Relaxed surfaces of DyO3H3 (P63/m)

Miller indices refer to the conventional cell with roughly a = 6.2 Å, c = 3.5 Å. A slab's termination, or an adsorbate's site, needn't be the most stable one. Unless it was free, the lattice is the bulk crystal's, which may come from another functional.

A (10-10) slab (4 Dy, 12 H and 12 O atoms), relaxed in r2SCAN+rVV10:
28
Lattice="3.5186 0 0 0 6.2204 0 0 0 25.2144" pbc="T T F"
H 2.639 4.463 7.219
O 2.639 3.622 7.683
H 2.639 1.193 7.903
H 0.88 5.995 8.641
O 2.639 1.384 8.846
Dy 0.88 3.088 9.108
O 0.88 5.393 9.389
O 2.639 3.737 10.584
Dy 2.639 6.153 10.79
O 0.88 1.545 10.902
H 2.639 3.026 11.232
H 0.88 1.731 11.847
H 0.88 4.362 11.922
O 0.88 5.287 12.188
O 2.639 0.933 13.026
H 2.639 1.859 13.292
H 2.639 4.489 13.367
H 0.88 3.194 13.982
O 2.639 4.675 14.312
Dy 0.88 0.068 14.424
O 0.88 2.483 14.631
O 2.639 0.828 15.825
Dy 2.639 3.132 16.106
O 0.88 4.836 16.369
H 2.639 0.225 16.573
H 0.88 5.028 17.312
O 0.88 2.598 17.532
H 0.88 1.758 17.995

A (12-30) slab (12 Dy, 36 H and 36 O atoms), relaxed in r2SCAN+rVV10:
84
Lattice="3.5186 0 0 0 16.4576 0 0 0 29.4085" pbc="T T F"
H 0.88 9.128 7.66
H 2.639 11.27 7.678
H 2.639 14.754 7.947
O 2.639 13.814 8.138
O 0.88 8.842 8.576
O 2.639 11.321 8.637
Dy 0.88 12.885 9.33
H 2.639 1.01 9.626
H 0.88 15.82 9.78
Dy 2.639 9.416 9.985
H 2.639 4.32 10.109
O 2.639 3.374 10.27
H 0.88 7.232 10.28
O 0.88 15.014 10.303
O 2.639 0.863 10.577
O 0.88 10.867 10.659
O 0.88 7.949 10.924
O 2.639 13.063 10.92
H 2.639 12.198 11.34
Dy 0.88 2.375 11.422
H 0.88 10.748 11.615
H 2.639 6.738 11.829
Dy 2.639 15.283 11.89
H 0.88 5.267 11.993
O 2.639 9.45 12.373
H 0.88 13.21 12.368
O 0.88 4.447 12.494
O 0.88 0.298 12.553
O 2.639 6.685 12.789
O 0.88 14.005 12.909
O 2.639 2.471 13.029
H 2.639 10.217 12.957
H 2.639 1.579 13.391
Dy 0.88 8.162 13.38
H 0.88 0.141 13.504
H 2.639 12.763 13.707
H 0.88 11.273 14.024
Dy 2.639 4.673 14.086
O 2.639 15.442 14.338
O 0.88 10.388 14.406
H 0.88 2.6 14.488
O 0.88 6.181 14.749
O 2.639 12.628 14.66
H 2.639 16.209 14.92
O 2.639 8.421 15.003
O 0.88 3.366 15.071
Dy 0.88 14.136 15.323
H 2.639 7.536 15.384
H 0.88 6.046 15.702
H 2.639 2.21 15.904
H 0.88 0.772 16.017
Dy 2.639 10.647 16.028
O 0.88 16.337 16.38
O 2.639 4.804 16.5
H 0.88 8.592 16.452
O 0.88 12.123 16.619
O 2.639 2.053 16.855
O 2.639 14.361 16.914
H 2.639 5.599 17.04
O 0.88 9.359 17.036
H 2.639 13.542 17.415
Dy 0.88 3.525 17.519
H 0.88 12.071 17.58
H 2.639 8.06 17.794
Dy 2.639 16.433 17.986
H 0.88 6.61 18.068
O 0.88 5.745 18.489
O 2.639 10.86 18.485
O 2.639 7.942 18.75
O 0.88 1.488 18.831
O 2.639 3.795 19.106
H 2.639 11.577 19.128
O 0.88 15.435 19.139
H 0.88 14.489 19.299
Dy 0.88 9.393 19.424
H 2.639 2.989 19.628
H 0.88 1.341 19.782
Dy 2.639 5.923 20.078
O 0.88 7.488 20.771
O 2.639 9.967 20.833
O 0.88 4.995 21.27
H 0.88 4.054 21.462
H 0.88 7.539 21.731
H 2.639 9.68 21.749

A (21-30) slab (12 Dy, 36 H and 36 O atoms), relaxed in r2SCAN+rVV10:
84
Lattice="3.5186 0 0 0 16.4576 0 0 0 29.3802" pbc="T T F"
H 0.88 14.775 7.046
O 0.88 14.157 7.781
H 2.639 0.3 7.871
H 0.88 11.957 8.834
O 2.639 16.437 8.777
H 0.88 8.967 9.15
O 2.639 2.475 9.281
Dy 2.639 14.157 9.299
H 2.639 3.42 9.45
O 0.88 12.463 9.653
O 0.88 8.332 9.869
Dy 0.88 1.153 10.021
H 2.639 10.879 9.999
O 0.88 15.246 10.467
H 0.88 6.175 10.793
O 2.639 10.559 10.905
H 0.88 14.777 11.308
Dy 2.639 8.291 11.394
O 2.639 13.311 11.541
O 2.639 0.697 11.555
H 0.88 3.67 11.576
H 2.639 16.194 11.604
O 0.88 2.725 11.748
O 0.88 6.581 11.666
H 2.639 5.108 12.017
Dy 0.88 11.744 11.973
H 2.639 13.792 12.377
O 0.88 9.377 12.578
H 0.88 0.258 12.948
O 2.639 4.689 12.882
Dy 2.639 2.347 13.32
H 0.88 8.908 13.419
O 2.639 7.39 13.589
H 2.639 10.407 13.612
O 2.639 11.369 13.568
O 0.88 0.776 13.759
O 0.88 13.395 13.773
H 0.88 14.358 13.761
Dy 0.88 5.811 14.008
H 2.639 15.82 14.054
H 2.639 7.87 14.424
O 0.88 3.477 14.497
O 2.639 15.331 14.883
H 0.88 10.938 14.956
H 0.88 2.989 15.326
Dy 2.639 12.997 15.372
O 2.639 1.575 15.621
H 2.639 4.45 15.619
O 2.639 5.414 15.607
O 0.88 7.44 15.812
H 0.88 8.401 15.768
O 0.88 11.419 15.791
H 2.639 9.9 15.962
Dy 0.88 0.004 16.06
H 2.639 2.093 16.432
O 0.88 14.12 16.498
O 2.639 9.431 16.803
H 0.88 5.017 17.003
Dy 2.639 7.065 17.408
H 0.88 13.701 17.363
O 2.639 16.084 17.632
O 2.639 12.228 17.714
O 0.88 1.654 17.825
H 0.88 2.615 17.776
O 0.88 5.498 17.839
H 2.639 15.139 17.804
Dy 0.88 10.518 17.986
H 2.639 4.031 18.072
O 0.88 8.249 18.475
H 2.639 12.633 18.588
O 2.639 3.563 18.914
Dy 2.639 1.198 19.359
H 0.88 7.929 19.381
O 2.639 10.477 19.511
O 2.639 6.345 19.728
H 0.88 15.389 19.931
Dy 0.88 4.651 20.081
O 0.88 16.334 20.099
H 2.639 9.841 20.231
H 2.639 6.852 20.546
O 0.88 2.372 20.603
H 0.88 2.051 21.509
O 2.639 4.651 21.6
H 2.639 4.033 22.334

A (11-20) slab (8 Dy, 24 H and 24 O atoms), relaxed in r2SCAN+rVV10:
56
Lattice="3.5186 0 0 0 10.774 0 0 0 28.3419" pbc="T T F"
H 0.88 9.243 7.206
H 2.639 0.558 7.652
O 0.88 8.775 8.044
O 2.639 0.419 8.603
O 2.639 2.964 8.623
H 2.639 3.924 8.604
H 0.88 6.856 9.399
Dy 2.639 9.055 9.541
Dy 0.88 1.808 9.6
O 0.88 7.435 10.169
O 0.88 10.336 10.489
H 0.88 4.572 10.65
H 2.639 6.065 10.809
O 0.88 3.676 10.999
O 2.639 1.648 11.188
H 2.639 0.715 11.421
H 0.88 10.025 11.401
O 2.639 5.821 11.739
O 2.639 8.614 11.893
H 0.88 1.477 12.631
Dy 2.639 3.601 12.615
Dy 0.88 7.146 12.619
H 2.639 9.244 12.622
O 0.88 2.134 13.332
O 0.88 4.938 13.559
H 2.639 0.774 13.876
H 0.88 10.042 13.887
O 0.88 9.098 14.081
O 2.639 7.063 14.261
H 0.88 4.613 14.466
H 2.639 6.119 14.455
O 2.639 0.449 14.782
O 2.639 3.253 15.009
Dy 0.88 1.786 15.727
H 2.639 3.91 15.711
H 0.88 6.917 15.719
Dy 2.639 9.015 15.723
O 0.88 7.547 16.449
O 0.88 10.34 16.603
H 0.88 4.672 16.921
H 2.639 6.136 16.941
O 0.88 3.739 17.153
O 2.639 1.711 17.343
H 0.88 10.096 17.533
H 2.639 0.815 17.692
O 2.639 5.825 17.853
O 2.639 8.726 18.173
Dy 2.639 3.579 18.741
Dy 0.88 7.106 18.801
H 2.639 9.305 18.943
H 0.88 1.463 19.737
O 0.88 2.423 19.719
O 0.88 4.968 19.739
O 2.639 7.386 20.298
H 0.88 4.829 20.69
H 2.639 6.918 21.136

A (10-10) slab (6 Dy, 18 H and 18 O atoms), relaxed in r2SCAN+rVV10 with the first 20 atoms held:
42
Lattice="3.5186 0 0 0 6.2204 0 0 0 30.6014" pbc="T T F"
H 0.88 1.825 11.878
H 0.88 4.385 11.859
O 0.88 5.3 12.157
O 2.639 0.92 13.057
H 2.639 4.396 13.337
H 2.639 1.836 13.355
H 0.88 3.121 14.085
O 2.639 4.595 14.279
Dy 0.88 0 14.403
O 0.88 2.405 14.729
O 2.639 0.706 15.872
Dy 2.639 3.11 16.199
O 0.88 4.736 16.322
H 2.639 6.21 16.516
H 0.88 1.275 17.246
H 0.88 4.935 17.265
O 0.88 2.19 17.544
O 2.639 4.03 18.444
H 2.639 1.285 18.724
H 2.639 4.946 18.743
H 2.639 4.5 7.197
O 2.639 3.668 7.676
H 2.639 1.228 7.927
H 0.88 6.046 8.638
O 2.639 1.44 8.866
Dy 0.88 3.142 9.107
O 0.88 5.451 9.391
O 2.639 3.786 10.569
Dy 2.639 6.203 10.804
O 0.88 1.612 10.937
H 2.639 3.074 11.216
H 0.88 0.037 19.385
O 2.639 1.498 19.665
Dy 0.88 3.127 19.798
O 0.88 5.544 20.032
O 2.639 3.88 21.21
Dy 2.639 6.189 21.494
O 0.88 1.67 21.736
H 2.639 3.285 21.964
H 0.88 1.882 22.674
O 0.88 5.662 22.925
H 0.88 4.831 23.404
